Relaxed structures from a DFT study of these cases:
- tetrakis(dimethylamido)hafnium adsorbed on a full inhibitor layer of (3-aminopropyl)triethoxysilane (bound by APTES + H* → SiC7H18NO2* + C2H6O; 1.4 per nm²) on amorphous SiO2 with 4.1 OH per nm²
- the reaction O-H* + Hf(NMe2)4 → O-Hf(NMe2)3* + HNMe2 (Hf(NMe2)4 = tetrakis(dimethylamido)hafnium) at a full inhibitor layer of (3-aminopropyl)triethoxysilane (bound by APTES + H* → SiC7H18NO2* + C2H6O; 1.4 per nm²) on amorphous SiO2 with 4.1 OH per nm²
- the reaction [C7H17NO2Si]H* + Hf(NMe2)4 → [C7H17NO2Si]Hf(NMe2)3* + HNMe2 (Hf(NMe2)4 = tetrakis(dimethylamido)hafnium) at a full inhibitor layer of (3-aminopropyl)triethoxysilane (bound by APTES + H* → SiC7H18NO2* + C2H6O; 1.4 per nm²) on amorphous SiO2 with 4.1 OH per nm²
- the reaction O-H* + Hf(NMe2)4 → O-Hf(NMe2)3* + HNMe2 (Hf(NMe2)4 = tetrakis(dimethylamido)hafnium) at a full inhibitor layer of (3-aminopropyl)triethoxysilane (bound by APTES + H* → SiC7H18NO2* + C2H6O; 1.4 per nm²), less one molecule per cell, on amorphous SiO2 with 4.1 OH per nm²
- the reaction [C7H17NO2Si]H* + Hf(NMe2)4 → [C7H17NO2Si]Hf(NMe2)3* + HNMe2 (Hf(NMe2)4 = tetrakis(dimethylamido)hafnium) at a full inhibitor layer of (3-aminopropyl)triethoxysilane (bound by APTES + H* → SiC7H18NO2* + C2H6O; 1.4 per nm²), less one molecule per cell, on amorphous SiO2 with 4.1 OH per nm²

They can include metastable forms and reference structures, such as a clean host or a free molecule. Learned potentials proposed many of the starting structures, and made any amorphous part.

A slab (C22H70HfN6O64Si31), relaxed in r2SCAN+rVV10 with the first 34 atoms held:
194
Lattice="12.0481 0 0 -0.1842 12.0409 0 0 0 32.5" pbc="T T F"
H 6.495 8.504 6
H 1.397 2.37 6.221
H 5.891 4.253 6.189
H 11.44 11.547 6.236
O 0.269 11.591 6.618
O 0.771 2.226 6.933
O 8.161 3.645 7.092
H 10.633 4.226 7.212
Si 6.606 3.958 7.436
Si 6.571 8.685 7.449
Si 0.771 0.764 7.654
O 7.192 10.182 7.744
H 2.94 4.14 7.884
Si 9.444 3.98 8.027
O 5.941 2.668 8.148
O 7.549 7.546 8.092
O 5.076 8.57 8.086
O 2.237 0.405 8.21
O 6.488 5.182 8.481
O 9.145 0.083 8.704
O 11.695 0.874 8.784
O 9.067 5.368 8.81
O 3.884 10.753 8.875
O 9.703 2.679 8.951
Si 7.654 6.183 8.968
Si 7.948 10.878 9.001
Si 3.326 0.06 9.347
Si 10.2 1.178 9.301
Si 4.285 9.267 9.312
O 8.806 9.659 9.647
O 2.968 8.441 9.835
O 6.863 11.426 10.101
O 5.329 9.28 10.562
O 2.308 11.819 10.685
Si 3.021 4.296 9.327
O 3.026 5.889 9.466
O 4.471 1.162 9.659
Si 5.366 2.511 9.668
O 4.384 3.741 9.993
O 1.804 3.588 10.134
O 7.303 6.443 10.52
Si 2.85 7.023 10.571
O 6.526 2.608 10.809
O 10.334 1.094 10.903
O 1.391 6.806 11.243
Si 9.177 9.461 11.218
O 11.708 3.278 11.509
O 10.658 10.002 11.48
Si 1.272 3.321 11.639
O 4.123 7.035 11.59
O 8.992 7.952 11.733
Si 7.091 11.493 11.707
O 9.026 3.176 11.786
Si 10.439 2.368 11.908
Si 4.971 8.397 11.921
Si 7.596 2.429 12.018
Si 7.66 7.05 11.968
Si 1.989 0.292 12.129
O 7.962 0.855 12.058
O 8.138 10.335 12.109
O 1.934 1.935 12.221
O 0.3 11.823 12.324
O 6.404 7.948 12.518
O 1.641 4.597 12.608
Si 1.111 6.154 12.704
O 5.835 11.348 12.718
Si 11.412 10.6 12.775
O 3.99 9.267 12.865
O 7.978 5.91 13.053
O 11.645 6.215 13.262
O 0.252 9.371 13.32
O 2.715 11.618 13.269
O 10.746 1.846 13.398
O 7.083 2.759 13.518
O 1.918 7.173 13.699
O 10.339 11.246 13.826
Si 3.346 10.275 13.958
H 7.783 10.08 14.193
Si 1.126 8.463 14.348
Si 10.295 0.705 14.449
Si 5.926 11.307 14.372
H 2.425 3.752 14.492
H 4.491 5.29 14.536
Si 8.397 5.948 14.63
O 8.765 1.023 14.836
O 9.647 6.98 14.815
Si 7.371 1.874 14.879
Si 11.215 6.505 14.853
O 2.264 9.483 14.879
O 7.135 10.352 14.853
O 4.525 10.745 14.942
O 6.208 0.756 14.966
O 8.935 4.489 15.125
H 9.892 4.551 15.414
O 0.06 7.8 15.364
H 5.149 3.965 15.477
O 7.11 6.42 15.462
C 2.531 3.574 15.559
C 4.635 4.93 15.562
O 11.257 0.853 15.734
H 0.703 2.558 15.712
H 3.083 2.641 15.695
O 11.406 5.206 15.736
H 0.47 4.228 15.93
H 10.232 9.522 16.024
N 1.156 3.384 16.112
H 2.671 5.646 16.149
H 2.001 0.314 16.158
O 7.233 2.766 16.209
H 7.817 3.546 16.167
C 3.264 4.728 16.225
Si 5.822 6.086 16.409
H 9.062 10.713 16.608
O 4.995 7.447 16.724
H 6.095 9.186 16.824
C 9.881 10.049 16.913
H 10.554 3.131 17.001
H 1.191 3.211 17.119
C 1.969 0.129 17.243
Si 11.343 0.378 17.32
H 3.369 4.513 17.294
H 3.679 9.624 17.367
O 10.984 10.813 17.433
H 1.708 11.087 17.384
H 4.099 0.248 17.451
H 8.641 8.416 17.523
C 5.522 8.538 17.493
H 10.599 5.356 17.726
O 0.807 0.765 17.797
H 3.261 1.762 17.818
O 6.514 5.454 17.754
C 3.207 0.674 17.913
H 9.129 1.232 17.901
H 0.398 6.496 17.877
H 0.417 8.258 17.856
C 9.405 9.068 17.956
C 10.508 2.901 18.071
C 4.379 9.286 18.133
H 8.58 3.852 18.249
C 10.146 1.425 18.264
H 6.206 8.152 18.259
H 10.236 8.454 18.313
H 5.31 3.886 18.367
C 0.71 7.377 18.444
H 11.5 3.086 18.493
H 1.815 7.375 18.474
N 10.148 5.256 18.639
H 9.39 5.935 18.644
C 9.565 3.893 18.724
H 4.754 10.157 18.675
C 5.827 4.755 18.794
H 3.841 8.649 18.837
H 8.973 9.589 18.813
H 4.063 6.017 18.928
H 3.205 0.431 18.976
H 1.526 3.012 19.085
H 1.708 4.792 19.143
H 10.16 1.16 19.326
H 6.6 4.367 19.463
C 4.871 5.645 19.563
H 9.428 3.645 19.783
C 1.552 3.895 19.753
N 0.132 7.399 19.769
H 0.105 9.511 19.879
H 5.398 6.506 19.977
H 8.952 7.578 20.21
H 7.639 6.392 20.324
H 2.455 3.762 20.374
H 4.427 5.09 20.391
C 0.477 8.638 20.44
N 0.356 4.006 20.545
H 1.569 8.76 20.539
H 0.087 1.916 20.765
Hf 11.372 5.782 20.763
C 8.463 6.869 20.885
C 0.166 2.835 21.369
N 9.411 5.911 21.395
H 0.05 8.669 21.444
H 7.995 7.459 21.69
H 11.301 2.923 21.964
H 8.007 4.448 22.024
H 1.002 2.685 22.072
H 1.894 5.256 22.287
C 8.831 5.071 22.413
N 0.044 6.181 22.659
H 9.586 4.401 22.836
C 1.404 5.871 23.046
H 8.418 5.659 23.249
H 2.01 6.782 23.184
H 10.424 7.201 23.409
C 11.451 6.963 23.691
H -0.067 7.913 23.876
H 1.441 5.32 24
H 11.429 6.427 24.653

A slab (C22H70HfN6O64Si31), relaxed in r2SCAN+rVV10 with the first 34 atoms held:
194
Lattice="12.0481 0 0 -0.1842 12.0409 0 0 0 32.5" pbc="T T F"
H 6.495 8.504 6
H 1.397 2.37 6.221
H 5.891 4.253 6.189
H 11.44 11.547 6.236
O 0.269 11.591 6.618
O 0.771 2.226 6.933
O 8.161 3.645 7.092
H 10.633 4.226 7.212
Si 6.606 3.958 7.436
Si 6.571 8.685 7.449
Si 0.771 0.764 7.654
O 7.192 10.182 7.744
H 2.94 4.14 7.884
Si 9.444 3.98 8.027
O 5.941 2.668 8.148
O 7.549 7.546 8.092
O 5.076 8.57 8.086
O 2.237 0.405 8.21
O 6.488 5.182 8.481
O 9.145 0.083 8.704
O 11.695 0.874 8.784
O 9.067 5.368 8.81
O 3.884 10.753 8.875
O 9.703 2.679 8.951
Si 7.654 6.183 8.968
Si 7.948 10.878 9.001
Si 3.326 0.06 9.347
Si 10.2 1.178 9.301
Si 4.285 9.267 9.312
O 8.806 9.659 9.647
O 2.968 8.441 9.835
O 6.863 11.426 10.101
O 5.329 9.28 10.562
O 2.308 11.819 10.685
Si 3.02 4.29 9.326
O 3.021 5.884 9.471
O 4.47 1.162 9.658
Si 5.367 2.51 9.668
O 4.384 3.741 9.993
O 1.802 3.573 10.125
O 7.301 6.452 10.52
Si 2.851 7.024 10.571
O 6.526 2.606 10.808
O 10.347 1.1 10.901
Si 9.167 9.459 11.222
O 1.394 6.807 11.252
O 11.712 3.3 11.52
O 10.654 9.98 11.495
Si 1.278 3.315 11.634
O 4.12 7.039 11.594
Si 7.091 11.505 11.706
O 9.027 3.176 11.762
O 8.982 7.953 11.753
Si 10.443 2.378 11.905
Si 4.967 8.403 11.924
Si 7.598 2.435 12.018
Si 7.647 7.052 11.976
Si 1.98 0.284 12.126
O 7.972 0.861 12.055
O 8.133 10.341 12.109
O 1.918 1.922 12.216
O 0.299 11.792 12.323
O 6.395 7.95 12.528
O 1.694 4.585 12.594
Si 1.159 6.131 12.709
O 5.829 11.374 12.708
Si 11.403 10.585 12.789
O 3.991 9.274 12.87
O 7.939 5.907 13.055
O 11.701 6.13 13.303
O 2.702 11.617 13.27
O 10.767 1.837 13.384
O 0.221 9.349 13.365
O 7.082 2.777 13.511
O 1.936 7.177 13.7
O 10.333 11.242 13.834
Si 3.35 10.287 13.959
H 7.807 10.18 14.19
H 4.625 5.33 14.326
Si 10.305 0.711 14.443
H 2.611 3.408 14.364
Si 1.137 8.453 14.363
Si 5.926 11.364 14.364
O 9.2 4.204 14.605
Si 8.517 5.681 14.555
O 8.78 1.033 14.833
O 7.132 10.399 14.844
O 6.22 0.812 14.944
Si 7.408 1.924 14.892
Si 11.28 6.438 14.875
O 9.695 6.775 14.882
O 2.274 9.48 14.883
O 4.524 10.792 14.928
H 10.045 4.19 15.087
H 5.14 3.889 15.164
C 4.688 4.875 15.32
O 0.088 7.747 15.386
H 0.795 2.504 15.511
C 2.643 3.422 15.451
H 2.66 5.566 15.65
O 7.361 5.886 15.641
O 11.271 0.856 15.725
H 3.262 2.571 15.764
H 0.28 4.473 15.82
O 11.512 5.146 15.803
C 3.287 4.712 15.923
H 10.112 9.601 15.919
N 1.262 3.292 15.955
H 2.126 0.442 16.147
O 7.274 2.783 16.221
Si 5.889 5.816 16.353
H 6.946 8.672 16.548
O 5.371 7.343 16.581
H 8.024 3.236 16.719
H 1.286 3.046 16.942
C 9.956 9.941 16.946
H 3.321 4.708 17.019
H 9.032 10.534 16.963
H 4.784 9.857 17.066
C 2.04 0.107 17.189
H 1.757 11.058 17.177
Si 11.408 0.322 17.281
H 9.667 4.707 17.267
C 6.22 8.279 17.265
O 11.078 10.747 17.329
H 2.659 7.839 17.372
H 4.161 0.153 17.515
H 9.1 8.06 17.521
H 5.06 3.38 17.567
H 1.07 8.619 17.589
H 9.282 1.386 17.706
O 0.867 0.689 17.777
H 11.296 3.12 17.843
N 8.982 4.17 17.794
O 6.11 5.151 17.839
C 5.394 9.401 17.844
H 10.818 8.238 17.909
C 9.859 8.758 17.879
C 3.251 0.531 17.984
H 3.315 1.621 18.031
H 8.218 4.807 18.013
H 1.603 5.645 18.048
H 6.766 7.763 18.066
C 1.983 8.298 18.109
C 10.199 1.287 18.301
H 0.044 6.41 18.319
H 6.055 10.167 18.26
C 5.58 3.931 18.355
H 2.483 9.205 18.473
H 4.739 9.044 18.639
C 10.725 2.685 18.672
H 6.421 3.299 18.656
C 1.015 6.201 18.793
H 9.604 9.072 18.893
H 3.193 0.147 19.005
C 9.63 3.685 19.022
H 9.923 0.742 19.209
N 1.686 7.407 19.217
H 3.848 4.864 19.26
H 11.427 2.595 19.504
C 4.671 4.199 19.534
H 8.87 3.21 19.649
H 10.061 4.513 19.6
H 0.842 5.539 19.647
H 0.137 10.079 19.591
H 4.251 3.26 19.903
H 5.227 4.665 20.349
H 5.893 8.176 20.313
H 4.764 6.849 20.572
C 0.068 10.425 20.623
H 0.331 11.494 20.636
H 11.06 10.348 20.93
H 5.214 10.458 20.916
C 5.149 7.773 21.015
Hf 2.142 8.071 21.082
N 4.075 8.711 21.263
N 0.932 9.654 21.488
C 4.573 10 21.686
H 5.687 7.505 21.938
H 3.746 10.685 21.884
H 11.782 6.798 22.034
H 0.219 5.11 22.262
N 1.795 6.524 22.359
C 0.417 6.143 22.588
H 5.178 9.923 22.603
H 2.634 4.631 22.783
H 3.749 6.003 22.906
C 0.858 10.087 22.868
H 1.163 11.139 22.982
C 2.719 5.686 23.084
H 11.887 9.995 23.276
H 1.518 9.484 23.503
H 0.142 6.207 23.652
H 2.542 5.726 24.17

A slab (C22H70HfN6O64Si31), relaxed in r2SCAN+rVV10 with the first 34 atoms held:
194
Lattice="12.0481 0 0 -0.1842 12.0409 0 0 0 32.5" pbc="T T F"
H 6.495 8.504 6
H 1.397 2.37 6.221
H 5.891 4.253 6.189
H 11.44 11.547 6.236
O 0.269 11.591 6.618
O 0.771 2.226 6.933
O 8.161 3.645 7.092
H 10.633 4.226 7.212
Si 6.606 3.958 7.436
Si 6.571 8.685 7.449
Si 0.771 0.764 7.654
O 7.192 10.182 7.744
H 2.94 4.14 7.884
Si 9.444 3.98 8.027
O 5.941 2.668 8.148
O 7.549 7.546 8.092
O 5.076 8.57 8.086
O 2.237 0.405 8.21
O 6.488 5.182 8.481
O 9.145 0.083 8.704
O 11.695 0.874 8.784
O 9.067 5.368 8.81
O 3.884 10.753 8.875
O 9.703 2.679 8.951
Si 7.654 6.183 8.968
Si 7.948 10.878 9.001
Si 3.326 0.06 9.347
Si 10.2 1.178 9.301
Si 4.285 9.267 9.312
O 8.806 9.659 9.647
O 2.968 8.441 9.835
O 6.863 11.426 10.101
O 5.329 9.28 10.562
O 2.308 11.819 10.685
Si 3.021 4.291 9.325
O 3.03 5.885 9.467
O 4.472 1.16 9.659
Si 5.368 2.509 9.669
O 4.381 3.737 9.995
O 1.798 3.579 10.123
O 7.294 6.463 10.512
Si 2.853 7.022 10.568
O 6.526 2.607 10.811
O 10.347 1.098 10.903
O 1.393 6.798 11.241
Si 9.169 9.463 11.22
O 11.712 3.291 11.531
O 10.656 9.987 11.487
Si 1.278 3.315 11.633
O 4.12 7.04 11.593
O 8.988 7.956 11.747
Si 7.087 11.506 11.707
O 9.029 3.171 11.773
Si 10.443 2.369 11.916
Si 4.97 8.4 11.926
Si 7.596 2.436 12.025
Si 7.653 7.054 11.964
Si 1.983 0.282 12.128
O 7.967 0.861 12.062
O 8.127 10.338 12.108
O 1.922 1.921 12.209
O 0.303 11.793 12.333
O 6.401 7.945 12.528
O 1.695 4.584 12.593
Si 1.157 6.13 12.701
O 5.824 11.377 12.711
Si 11.395 10.589 12.787
O 4 9.275 12.875
O 7.971 5.887 13.01
O 11.7 6.127 13.298
O 2.71 11.616 13.27
O 10.762 1.831 13.401
O 0.2 9.351 13.378
O 7.078 2.786 13.516
O 1.932 7.185 13.681
O 10.313 11.248 13.815
Si 3.353 10.284 13.963
H 4.663 4.901 14.179
H 7.766 10.146 14.172
H 2.573 3.225 14.276
Si 1.131 8.45 14.358
Si 5.918 11.378 14.367
Si 10.28 0.702 14.452
Si 8.509 5.673 14.525
O 9.18 4.193 14.622
O 8.759 1.041 14.838
O 7.137 10.427 14.846
O 6.2 0.828 14.946
Si 7.393 1.937 14.903
Si 11.28 6.428 14.872
O 9.691 6.756 14.876
O 2.265 9.482 14.879
O 4.523 10.791 14.941
H 10.03 4.192 15.096
C 4.691 4.615 15.237
H 5.141 3.62 15.267
H 0.692 2.452 15.372
C 2.581 3.274 15.361
O 0.096 7.732 15.389
H 2.693 5.423 15.468
O 7.301 5.899 15.55
H 3.159 2.41 15.713
O 11.223 0.813 15.754
N 1.185 3.209 15.839
H 0.26 4.426 15.755
C 3.266 4.553 15.801
O 11.516 5.133 15.793
H 10.553 9.72 15.895
O 5.071 7.23 16.118
H 1.952 0.303 16.176
O 7.255 2.78 16.247
Si 5.788 5.772 16.162
H 5.756 9.14 16.347
H 9.124 10.567 16.503
H 7.979 3.301 16.712
H 1.182 2.937 16.82
C 10.029 10.027 16.803
H 3.266 4.597 16.897
C 5.477 8.301 16.979
H 9 8.171 17.058
H 9.589 4.85 17.206
C 1.905 0.083 17.252
H 3.464 8.954 17.337
Si 11.315 0.435 17.358
H 1.571 11.045 17.36
H 4.034 0.025 17.477
H 6.367 8.009 17.549
H 6.01 11.436 17.503
C 9.668 8.82 17.63
O 10.891 10.885 17.565
H 9.259 1.641 17.654
H 5.103 3.478 17.714
O 6.005 5.35 17.734
H 7.696 11.894 17.732
O 0.791 0.781 17.83
N 8.912 4.331 17.759
C 3.175 0.516 17.938
H 3.315 1.598 17.856
H 11.278 3.332 17.861
H 10.567 8.252 17.881
C 4.349 8.673 17.913
H 7.209 10.203 17.922
H 8.149 4.976 17.957
C 6.904 11.233 18.113
C 10.143 1.519 18.293
C 5.551 4.185 18.419
H 4.636 9.52 18.543
H 4.089 7.834 18.564
H 9.17 9.118 18.555
C 10.684 2.904 18.676
H 6.427 3.681 18.838
H 3.146 0.255 18.996
C 9.582 3.907 18.999
H 3.698 5.055 19.112
H 9.792 0.996 19.189
H 5.57 1.083 19.239
H 8.028 7.076 19.187
H 7.277 1.477 19.472
H 11.361 2.809 19.528
C 4.583 4.562 19.519
H 10.006 4.764 19.539
N 6.654 11.445 19.52
H 8.837 3.446 19.655
H 6.397 7.49 19.727
C 6.479 0.785 19.784
H 4.263 3.668 20.059
C 7.423 7.328 20.072
H 5.055 5.243 20.229
H 9.981 8.004 20.507
H 3.033 9.704 20.53
H 7.413 6.437 20.722
N 7.936 8.489 20.769
H 3.903 11.213 20.849
H 6.298 0.946 20.853
Hf 6.755 10.126 21.085
C 9.26 8.242 21.303
C 3.666 10.23 21.263
H 3.997 7.574 21.427
H 9.021 11.84 21.387
N 4.879 9.496 21.553
H 9.632 9.118 21.839
H 9.258 7.394 22.005
C 4.595 8.192 22.116
H 3.06 10.383 22.168
H 5.521 7.651 22.33
C 8.679 11.959 22.423
H 8.68 0.992 22.583
N 7.49 11.166 22.666
H 4.03 8.271 23.056
H 9.511 11.666 23.08
C 7.003 11.312 24.018
H 6.1 10.716 24.162
H 6.944 0.32 24.251
H 7.749 10.982 24.756

A slab (C22H70HfN6O64Si31), relaxed in r2SCAN+rVV10 with the first 34 atoms held:
194
Lattice="12.0481 0 0 -0.1842 12.0409 0 0 0 32.5" pbc="T T F"
H 6.495 8.504 6
H 1.397 2.37 6.221
H 5.891 4.253 6.189
H 11.44 11.547 6.236
O 0.269 11.591 6.618
O 0.771 2.226 6.933
O 8.161 3.645 7.092
H 10.633 4.226 7.212
Si 6.606 3.958 7.436
Si 6.571 8.685 7.449
Si 0.771 0.764 7.654
O 7.192 10.182 7.744
H 2.94 4.14 7.884
Si 9.444 3.98 8.027
O 5.941 2.668 8.148
O 7.549 7.546 8.092
O 5.076 8.57 8.086
O 2.237 0.405 8.21
O 6.488 5.182 8.481
O 9.145 0.083 8.704
O 11.695 0.874 8.784
O 9.067 5.368 8.81
O 3.884 10.753 8.875
O 9.703 2.679 8.951
Si 7.654 6.183 8.968
Si 7.948 10.878 9.001
Si 3.326 0.06 9.347
Si 10.2 1.178 9.301
Si 4.285 9.267 9.312
O 8.806 9.659 9.647
O 2.968 8.441 9.835
O 6.863 11.426 10.101
O 5.329 9.28 10.562
O 2.308 11.819 10.685
Si 3.018 4.289 9.326
O 3.019 5.884 9.471
O 4.471 1.161 9.659
Si 5.368 2.51 9.67
O 4.383 3.74 9.992
O 1.798 3.569 10.12
O 7.295 6.461 10.513
Si 2.849 7.023 10.57
O 6.526 2.607 10.813
O 10.349 1.099 10.903
O 1.389 6.806 11.246
Si 9.169 9.461 11.22
O 11.712 3.294 11.532
O 10.658 9.983 11.486
Si 1.279 3.313 11.633
O 4.118 7.039 11.593
O 8.988 7.954 11.746
Si 7.088 11.505 11.706
O 9.028 3.171 11.775
Si 10.443 2.37 11.916
Si 4.969 8.399 11.925
Si 7.596 2.435 12.027
Si 7.653 7.053 11.965
Si 1.983 0.279 12.129
O 7.968 0.86 12.063
O 8.128 10.337 12.107
O 1.918 1.918 12.209
O 0.305 11.786 12.337
O 6.4 7.944 12.526
O 1.701 4.585 12.585
Si 1.159 6.129 12.704
O 5.824 11.374 12.709
Si 11.394 10.584 12.789
O 3.999 9.272 12.874
O 7.97 5.889 13.015
O 11.704 6.118 13.307
O 2.712 11.613 13.269
O 10.763 1.831 13.4
O 0.194 9.344 13.384
O 7.079 2.783 13.52
O 1.933 7.184 13.685
O 10.306 11.246 13.808
Si 3.353 10.281 13.963
H 4.678 4.894 14.217
H 7.778 10.153 14.176
H 2.586 3.24 14.274
Si 10.283 0.7 14.45
Si 1.131 8.447 14.363
Si 5.92 11.372 14.365
Si 8.505 5.678 14.532
O 9.169 4.195 14.631
O 8.764 1.042 14.843
O 7.133 10.415 14.843
O 6.204 0.822 14.943
Si 7.395 1.934 14.908
Si 11.281 6.423 14.878
O 9.693 6.757 14.877
O 2.264 9.481 14.879
O 4.524 10.787 14.94
H 10.016 4.191 15.11
H 0.696 2.447 15.344
H 5.155 3.621 15.316
C 4.698 4.613 15.277
C 2.586 3.271 15.36
O 0.1 7.725 15.396
H 2.697 5.418 15.5
O 7.298 5.916 15.556
O 11.238 0.802 15.743
H 3.163 2.401 15.702
N 1.187 3.198 15.826
H 0.251 4.426 15.76
C 3.267 4.543 15.826
O 11.51 5.129 15.804
H 10.492 9.676 15.858
O 5.063 7.233 16.148
H 1.955 0.329 16.163
Si 5.793 5.782 16.189
O 7.253 2.771 16.256
H 5.727 9.152 16.364
H 9.12 10.579 16.512
H 7.983 3.283 16.728
H 1.175 2.91 16.803
C 10.013 10.004 16.783
H 3.257 4.57 16.923
C 5.468 8.31 17.002
H 8.919 8.192 17.078
C 1.917 0.084 17.234
H 9.618 4.8 17.228
Si 11.324 0.391 17.342
H 1.602 11.041 17.32
H 4.046 0.066 17.442
H 3.455 8.948 17.391
O 10.936 10.83 17.51
H 5.961 11.38 17.504
H 9.262 1.591 17.611
H 6.371 8.03 17.559
C 9.633 8.813 17.625
H 7.644 11.89 17.608
O 0.791 0.75 17.829
H 5.117 3.51 17.787
N 8.925 4.285 17.767
O 6.048 5.368 17.758
H 10.517 8.209 17.844
C 3.181 0.527 17.923
H 3.299 1.613 17.867
H 11.286 3.26 17.9
H 7.213 10.201 17.923
H 8.169 4.94 17.963
C 4.349 8.67 17.953
C 6.893 11.233 18.072
C 10.124 1.45 18.274
C 5.558 4.238 18.476
H 4.104 7.824 18.601
H 9.18 9.132 18.566
H 4.638 9.515 18.586
C 10.667 2.824 18.693
H 6.418 3.74 18.936
H 3.167 0.237 18.974
C 9.57 3.834 19.011
H 3.702 5.156 19.097
H 9.742 0.915 19.15
H 5.582 1.123 19.202
H 7.295 1.55 19.235
H 8.002 7.144 19.234
C 4.571 4.666 19.54
N 6.722 11.526 19.477
H 11.325 2.708 19.558
H 8.808 3.371 19.648
H 9.996 4.678 19.571
C 6.545 0.876 19.677
H 6.395 7.639 19.78
H 4.227 3.796 20.105
C 7.417 7.438 20.12
H 5.037 5.368 20.235
H 10.006 8.017 20.521
H 3.109 9.987 20.629
H 6.467 1.111 20.744
H 7.372 6.56 20.786
N 7.984 8.588 20.792
H 4.047 11.458 20.937
Hf 6.848 10.26 21.084
C 9.301 8.3 21.319
H 9.231 11.748 21.286
C 3.78 10.482 21.351
H 4.013 7.809 21.505
N 4.968 9.699 21.611
H 9.712 9.171 21.834
H 9.274 7.467 22.039
C 4.651 8.406 22.179
H 8.988 1.069 22.332
H 3.2 10.653 22.27
C 8.886 12.011 22.295
H 5.564 7.832 22.368
N 7.625 11.364 22.596
H 9.681 11.716 22.998
H 4.113 8.503 23.134
C 7.121 11.711 23.902
H 7.146 0.756 24.006
H 6.167 11.212 24.082
H 7.817 11.412 24.701
